Relaxed structures: P-3m1 MgO2H2(0001) on 4H SiC(0001)A

4 cells of MgO2H2(0001) on 4 of SiC(0001)A, with [1-210] along [11-20]; the film is strained by −1.5% and −1.5% in the plane and +0.9% along its normal. The learned potential PET-MAD placed the film on the substrate, for up to three pairs of terminations. DFT then relaxed up to 6 Å on each side of the interface, with the rest of the substrate held and the rest of the film rigid, and the same atoms of each slab alone.

The interface (40 C, 32 H, 16 Mg, 32 O and 40 Si atoms), relaxed in r2SCAN+rVV10:
160
Lattice="6.1479 0 0 -3.074 5.3243 0 0 0 57.6" pbc="T T F"
Si 3.072 1.773 7.1
C 1.629 0.942 8.028
C 4.512 0.941 8.026
C 3.071 3.441 8.023
C -0.004 3.549 8.161
Si 3.071 5.324 8.372
Si -1.455 2.71 8.72
Si 1.448 2.712 8.719
Si -0.003 5.225 8.72
C 3.073 5.324 10.427
C 3.073 0.009 10.599
C 1.545 2.656 10.598
C 4.6 2.656 10.597
Si -0.001 1.761 11.164
Si 3.073 1.773 11.197
Si -1.55 4.443 11.164
Si 1.548 4.443 11.165
C 0 1.775 13.067
C 3.074 1.775 13.067
C -1.537 4.437 13.067
C 1.537 4.437 13.067
Si 0 0 13.69
Si 3.074 0 13.69
Si -1.537 2.662 13.69
Si 1.537 2.662 13.69
C 0 0 15.576
C 3.074 0 15.576
C -1.537 2.662 15.576
C 1.537 2.662 15.576
Si 1.537 0.887 16.206
Si 4.611 0.887 16.206
Si 0 3.549 16.206
Si 3.074 3.549 16.206
C 1.537 0.887 18.098
C 4.611 0.887 18.098
C 0 3.549 18.098
C 3.074 3.549 18.098
Si 0 0 18.721
Si 3.074 0 18.721
Si -1.537 2.662 18.721
Si 1.537 2.662 18.721
C 0 0 20.607
C 3.074 0 20.607
C -1.537 2.662 20.607
C 1.537 2.662 20.607
Si 0 1.775 21.238
Si 3.074 1.775 21.238
Si -1.537 4.437 21.238
Si 1.537 4.437 21.238
C 0 1.775 23.13
C 3.074 1.775 23.13
C -1.537 4.437 23.13
C 1.537 4.437 23.13
Si 0 0 23.753
Si 3.074 0 23.753
Si -1.537 2.662 23.753
Si 1.537 2.662 23.753
C 0 0 25.639
C 3.074 0 25.639
C -1.537 2.662 25.639
C 1.537 2.662 25.639
Si 1.537 0.887 26.28
Si 4.611 0.881 26.261
Si 0.005 3.553 26.262
Si 3.068 3.553 26.261
C 1.537 0.886 28.151
C 4.611 0.882 28.163
C 0.004 3.551 28.163
C 3.069 3.552 28.163
Si 4.61 2.662 28.705
Si 1.536 2.676 28.824
Si 0.013 5.316 28.824
Si 3.061 5.317 28.824
C 4.609 2.662 30.649
C 0.002 0.001 30.713
C 3.071 0.001 30.71
C 1.536 2.657 30.714
Si 3.033 1.749 30.963
Si 0.037 1.751 30.966
Si -1.537 4.484 30.964
H 4.606 0.457 32.634
H 0.365 3.757 32.636
H 2.704 3.755 32.635
H 1.536 0.885 32.693
O 4.607 0.831 33.526
O 0.038 3.565 33.526
O 3.029 3.565 33.526
O 1.534 0.88 33.647
Mg 4.607 2.654 34.476
Mg 3.061 5.31 34.649
Mg 1.534 2.665 34.65
Mg 0.006 5.311 34.65
O -0.032 1.783 35.637
O 3.099 1.783 35.637
O -1.541 4.396 35.637
O 1.534 4.429 35.719
H -0.097 1.815 36.594
H 3.162 1.815 36.595
H -1.541 4.337 36.595
H 1.534 4.417 36.679
H 4.607 0.844 37.247
H 1.532 0.886 37.246
H 0.012 3.551 37.247
H 3.055 3.55 37.247
O 1.533 0.878 38.207
O 4.607 0.878 38.207
O -0.004 3.54 38.207
O 3.07 3.54 38.207
Mg 1.533 2.653 39.257
Mg 4.607 2.653 39.257
Mg -0.004 5.315 39.257
Mg 3.07 5.315 39.257
O -0.004 1.766 40.307
O 3.07 1.766 40.307
O -1.541 4.428 40.307
O 1.533 4.428 40.307
H -0.004 1.766 41.271
H 3.07 1.766 41.271
H -1.541 4.428 41.271
H 1.533 4.428 41.271
H 1.533 0.879 41.856
H 4.607 0.879 41.856
H -0.004 3.541 41.856
H 3.07 3.541 41.856
O 1.533 0.878 42.82
O 4.607 0.878 42.82
O -0.004 3.54 42.82
O 3.07 3.54 42.82
Mg 1.533 2.653 43.87
Mg 4.607 2.653 43.87
Mg -0.004 5.315 43.87
Mg 3.07 5.315 43.87
O -0.004 1.766 44.92
O 3.07 1.766 44.92
O -1.541 4.428 44.92
O 1.533 4.428 44.92
H -0.004 1.766 45.884
H 3.07 1.766 45.884
H -1.541 4.428 45.884
H 1.533 4.428 45.884
H 1.533 0.875 46.511
H 4.607 0.875 46.511
H -0.004 3.537 46.511
H 3.07 3.537 46.511
O 1.539 0.879 47.47
O 4.612 0.879 47.47
O 0.002 3.541 47.47
O 3.076 3.541 47.47
Mg 1.537 2.653 48.526
Mg 4.611 2.653 48.526
Mg 0 5.315 48.526
Mg 3.074 5.315 48.526
O 0.001 1.765 49.561
O 3.075 1.765 49.561
O -1.536 4.428 49.561
O 1.538 4.428 49.561
H 0.005 1.769 50.516
H 3.079 1.769 50.516
H -1.532 4.432 50.516
H 1.542 4.432 50.516

The strained slab of P-3m1 MgO2H2(0001) alone (32 H, 16 Mg and 32 O atoms), relaxed in r2SCAN+rVV10:
80
Lattice="6.1479 0 0 -3.074 5.3243 0 0 0 32" pbc="T T F"
H 1.538 0.874 7.042
H 4.612 0.874 7.042
H 0.001 3.536 7.042
H 3.075 3.536 7.042
O 1.536 0.875 7.997
O 4.61 0.875 7.997
O -0.001 3.537 7.997
O 3.073 3.537 7.997
Mg 1.536 2.65 9.04
Mg 4.61 2.65 9.04
Mg -0.001 5.312 9.04
Mg 3.073 5.312 9.04
O -0.001 1.762 10.094
O 3.073 1.762 10.094
O -1.538 4.425 10.094
O 1.536 4.425 10.094
H -0.003 1.764 11.054
H 3.071 1.764 11.054
H -1.54 4.426 11.054
H 1.534 4.426 11.054
H 1.532 0.878 11.682
H 4.606 0.878 11.682
H -0.005 3.54 11.682
H 3.069 3.54 11.682
O 1.533 0.878 12.642
O 4.607 0.878 12.642
O -0.004 3.54 12.642
O 3.07 3.54 12.642
Mg 1.533 2.653 13.692
Mg 4.607 2.653 13.692
Mg -0.004 5.315 13.692
Mg 3.07 5.315 13.692
O -0.004 1.765 14.742
O 3.07 1.765 14.742
O -1.541 4.428 14.742
O 1.533 4.428 14.742
H -0.004 1.766 15.706
H 3.07 1.766 15.706
H -1.541 4.428 15.706
H 1.533 4.428 15.706
H 1.533 0.879 16.291
H 4.607 0.879 16.291
H -0.004 3.541 16.291
H 3.07 3.541 16.291
O 1.533 0.878 17.255
O 4.607 0.878 17.255
O -0.004 3.54 17.255
O 3.07 3.54 17.255
Mg 1.533 2.653 18.305
Mg 4.607 2.653 18.305
Mg -0.004 5.315 18.305
Mg 3.07 5.315 18.305
O -0.004 1.765 19.355
O 3.07 1.765 19.355
O -1.541 4.428 19.355
O 1.533 4.428 19.355
H -0.004 1.766 20.319
H 3.07 1.766 20.319
H -1.541 4.428 20.319
H 1.533 4.428 20.319
H 1.533 0.875 20.946
H 4.607 0.875 20.946
H -0.004 3.537 20.946
H 3.07 3.537 20.946
O 1.539 0.879 21.905
O 4.613 0.879 21.905
O 0.002 3.541 21.905
O 3.076 3.541 21.905
Mg 1.537 2.652 22.961
Mg 4.611 2.652 22.961
Mg 0 5.315 22.961
Mg 3.074 5.315 22.961
O 0.001 1.765 23.997
O 3.075 1.765 23.997
O -1.536 4.427 23.997
O 1.538 4.427 23.997
H 0.005 1.769 24.951
H 3.079 1.769 24.951
H -1.532 4.431 24.951
H 1.542 4.431 24.951

The interface (40 C, 32 H, 16 Mg, 32 O and 40 Si atoms), relaxed in r2SCAN+rVV10:
160
Lattice="6.1479 0 0 -3.074 5.3243 0 0 0 57.6" pbc="T T F"
C 1.532 0.915 6.945
C 0.015 3.538 6.956
C 3.045 3.537 6.95
Si 1.531 2.664 7.376
Si -1.545 2.845 7.451
Si -2.903 5.225 7.46
Si -0.171 5.233 7.452
C 3.09 0.01 9.36
C 6.129 0.01 9.362
C 4.609 2.639 9.361
C 1.536 2.662 9.367
Si 0.011 1.781 9.967
Si 3.061 1.78 9.968
Si -1.537 4.435 9.97
Si 1.536 4.423 9.967
C 0 1.775 11.864
C 3.074 1.775 11.864
C -1.537 4.437 11.864
C 1.537 4.437 11.864
Si 0 0 12.487
Si 3.074 0 12.487
Si -1.537 2.662 12.487
Si 1.537 2.662 12.487
C 0 0 14.372
C 3.074 0 14.372
C -1.537 2.662 14.372
C 1.537 2.662 14.372
Si 1.537 0.887 15.003
Si 4.611 0.887 15.003
Si 0 3.549 15.003
Si 3.074 3.549 15.003
C 1.537 0.887 16.895
C 4.611 0.887 16.895
C 0 3.549 16.895
C 3.074 3.549 16.895
Si 0 0 17.518
Si 3.074 0 17.518
Si -1.537 2.662 17.518
Si 1.537 2.662 17.518
C 0 0 19.404
C 3.074 0 19.404
C -1.537 2.662 19.404
C 1.537 2.662 19.404
Si 0 1.775 20.034
Si 3.074 1.775 20.034
Si -1.537 4.437 20.034
Si 1.537 4.437 20.034
C 0 1.775 21.926
C 3.074 1.775 21.926
C -1.537 4.437 21.926
C 1.537 4.437 21.926
Si 0 0 22.55
Si 3.074 0 22.55
Si -1.537 2.662 22.55
Si 1.537 2.662 22.55
C 0 0 24.435
C 3.074 0 24.435
C -1.537 2.662 24.435
C 1.537 2.662 24.435
Si 1.537 0.887 25.066
Si 4.611 0.887 25.066
Si 0 3.549 25.066
Si 3.074 3.549 25.066
C 1.539 0.871 26.957
C 4.612 0.89 26.984
C -0.015 3.562 26.957
C 3.092 3.562 26.956
Si 1.539 2.665 27.444
Si 0.003 0.003 27.624
Si 3.075 0.003 27.626
Si -1.535 2.668 27.625
C 1.542 2.67 29.226
C -1.532 2.69 29.575
C -3.053 5.322 29.573
C -0.01 5.323 29.577
Si 0.048 1.807 30.031
Si 3.038 1.808 30.043
Si 1.544 4.393 30.04
Si -1.531 4.449 30.438
C 1.543 2.666 30.895
H 2.062 1.051 32.789
H 5.384 1.111 32.756
H 0.562 3.737 32.804
H -2.246 3.934 32.796
O 2.173 1.123 33.736
O 5.276 1.145 33.705
O 3.727 3.812 33.736
O 0.638 3.804 33.753
Mg 3.722 2.034 34.731
Mg 0.656 2.031 34.798
Mg -0.891 4.687 34.805
Mg 2.193 4.687 34.758
O 0.643 0.257 35.847
O 3.735 0.264 35.809
O -0.891 2.903 35.835
O 2.199 2.918 35.817
H 0.639 0.258 36.807
H 3.754 0.283 36.769
H -0.909 2.877 36.794
H 2.216 2.929 36.777
H 2.194 1.146 37.413
H 5.278 1.135 37.413
H 0.642 3.805 37.413
H 3.741 3.814 37.413
O 2.194 1.144 38.373
O 5.268 1.144 38.373
O 0.657 3.806 38.373
O 3.731 3.806 38.373
Mg 0.657 2.031 39.424
Mg 3.731 2.031 39.424
Mg -0.88 4.693 39.424
Mg 2.194 4.693 39.424
O 0.657 0.256 40.474
O 3.731 0.256 40.474
O -0.88 2.918 40.474
O 2.194 2.918 40.474
H 0.657 0.256 41.438
H 3.731 0.256 41.438
H -0.88 2.918 41.438
H 2.194 2.918 41.438
H 2.194 1.144 42.022
H 5.268 1.144 42.022
H 0.657 3.806 42.022
H 3.731 3.806 42.022
O 2.194 1.144 42.986
O 5.268 1.144 42.986
O 0.657 3.806 42.986
O 3.731 3.806 42.986
Mg 0.657 2.031 44.036
Mg 3.731 2.031 44.036
Mg -0.88 4.693 44.036
Mg 2.194 4.693 44.036
O 0.657 0.256 45.087
O 3.731 0.256 45.087
O -0.88 2.918 45.087
O 2.194 2.918 45.087
H 0.657 0.256 46.051
H 3.731 0.256 46.051
H -0.88 2.918 46.051
H 2.194 2.918 46.051
H 2.191 1.142 46.678
H 5.265 1.142 46.678
H 0.654 3.804 46.678
H 3.728 3.804 46.678
O 2.197 1.139 47.636
O 5.271 1.139 47.636
O 0.66 3.801 47.636
O 3.734 3.801 47.636
Mg 0.659 2.027 48.693
Mg 3.733 2.027 48.693
Mg -0.878 4.689 48.693
Mg 2.196 4.689 48.693
O 0.659 0.252 49.728
O 3.733 0.252 49.728
O -0.878 2.914 49.728
O 2.196 2.914 49.728
H 0.665 0.25 50.682
H 3.739 0.25 50.682
H -0.872 2.912 50.682
H 2.202 2.912 50.682

The interface (40 C, 32 H, 16 Mg, 32 O and 40 Si atoms), relaxed in r2SCAN+rVV10:
160
Lattice="6.1479 0 0 -3.074 5.3243 0 0 0 57.6" pbc="T T F"
C 0.018 0.01 6.933
C 3.049 0.013 6.939
C 1.536 2.64 6.942
Si 4.608 0.702 7.443
Si 1.532 0.888 7.37
Si 0.149 3.639 7.44
Si 2.921 3.638 7.438
C 1.536 0.887 9.357
C 4.61 0.903 9.352
C -0.016 3.542 9.351
C 3.088 3.54 9.351
Si 0.014 0.008 9.935
Si 3.058 0.009 9.937
Si 1.536 2.645 9.936
Si 4.611 2.661 9.945
C 0 0 11.835
C 3.074 0 11.835
C -1.537 2.662 11.835
C 1.537 2.662 11.835
Si 0 1.775 12.466
Si 3.074 1.775 12.466
Si -1.537 4.437 12.466
Si 1.537 4.437 12.466
C 0 1.775 14.358
C 3.074 1.775 14.358
C -1.537 4.437 14.358
C 1.537 4.437 14.358
Si 0 0 14.981
Si 3.074 0 14.981
Si -1.537 2.662 14.981
Si 1.537 2.662 14.981
C 0 0 16.867
C 3.074 0 16.867
C -1.537 2.662 16.867
C 1.537 2.662 16.867
Si 1.537 0.887 17.497
Si 4.611 0.887 17.497
Si 0 3.549 17.497
Si 3.074 3.549 17.497
C 1.537 0.887 19.389
C 4.611 0.887 19.389
C 0 3.549 19.389
C 3.074 3.549 19.389
Si 0 0 20.013
Si 3.074 0 20.013
Si -1.537 2.662 20.013
Si 1.537 2.662 20.013
C 0 0 21.898
C 3.074 0 21.898
C -1.537 2.662 21.898
C 1.537 2.662 21.898
Si 0 1.775 22.529
Si 3.074 1.775 22.529
Si -1.537 4.437 22.529
Si 1.537 4.437 22.529
C 0 1.775 24.421
C 3.074 1.775 24.421
C -1.537 4.437 24.421
C 1.537 4.437 24.421
Si 0 0 25.044
Si 3.074 0 25.044
Si -1.537 2.662 25.044
Si 1.537 2.662 25.044
C -0.002 0.015 26.929
C -1.526 2.653 26.928
C 1.522 2.653 26.928
C -0.002 5.322 26.977
Si 3.072 3.548 27.429
Si 1.537 0.885 27.607
Si 4.607 0.885 27.606
Si -0.002 3.549 27.608
C 3.07 3.545 29.223
C 1.544 0.876 29.574
C 4.595 0.876 29.575
C -0.004 3.556 29.577
Si 1.583 2.684 30.042
Si 4.557 2.683 30.043
Si 3.069 5.263 30.034
Si -0.006 5.318 30.434
C 3.07 3.546 30.911
H 3.085 0.9 32.821
H 0.045 1.062 32.79
H -1.493 3.92 32.801
H 1.528 3.912 32.804
O 0.014 1.112 33.744
O -1.512 3.8 33.749
O 3.086 1.106 33.762
O 1.542 3.795 33.752
Mg 3.089 2.894 34.75
Mg 1.559 0.233 34.821
Mg 4.617 0.232 34.815
Mg 0.014 2.902 34.782
O 1.551 2.016 35.832
O 4.626 2.015 35.828
O 3.087 4.667 35.846
O 0.014 4.662 35.875
H 1.557 2.033 36.792
H 4.619 2.025 36.789
H 0.011 4.64 36.835
H 3.083 4.656 36.806
H 0.014 1.12 37.43
H 3.084 1.106 37.43
H -1.532 3.786 37.43
H 1.55 3.789 37.43
O 0.011 1.119 38.391
O 3.085 1.119 38.391
O -1.526 3.781 38.391
O 1.548 3.781 38.391
Mg 1.548 0.232 39.441
Mg 4.622 0.232 39.441
Mg 0.011 2.894 39.441
Mg 3.085 2.894 39.441
O 1.548 2.006 40.491
O 4.622 2.006 40.491
O 0.011 4.669 40.491
O 3.085 4.669 40.491
H 1.549 2.007 41.455
H 4.623 2.007 41.455
H 0.012 4.669 41.455
H 3.086 4.669 41.455
H 0.012 1.12 42.039
H 3.086 1.12 42.039
H -1.526 3.782 42.039
H 1.548 3.782 42.039
O 0.011 1.119 43.004
O 3.085 1.119 43.004
O -1.526 3.781 43.004
O 1.548 3.781 43.004
Mg 1.548 0.232 44.054
Mg 4.622 0.232 44.054
Mg 0.011 2.894 44.054
Mg 3.085 2.894 44.054
O 1.548 2.006 45.104
O 4.622 2.006 45.104
O 0.011 4.669 45.104
O 3.085 4.669 45.104
H 1.549 2.007 46.068
H 4.623 2.007 46.068
H 0.012 4.669 46.068
H 3.086 4.669 46.068
H 0.011 1.116 46.695
H 3.085 1.116 46.695
H -1.526 3.778 46.695
H 1.548 3.778 46.695
O 0.017 1.12 47.653
O 3.091 1.12 47.653
O -1.52 3.782 47.653
O 1.554 3.782 47.653
Mg 1.553 0.231 48.71
Mg 4.627 0.231 48.71
Mg 0.016 2.893 48.71
Mg 3.09 2.893 48.71
O 1.553 2.006 49.745
O 4.627 2.006 49.745
O 0.016 4.668 49.745
O 3.09 4.668 49.745
H 1.558 2.01 50.7
H 4.632 2.01 50.7
H 0.021 4.672 50.7
H 3.095 4.672 50.7
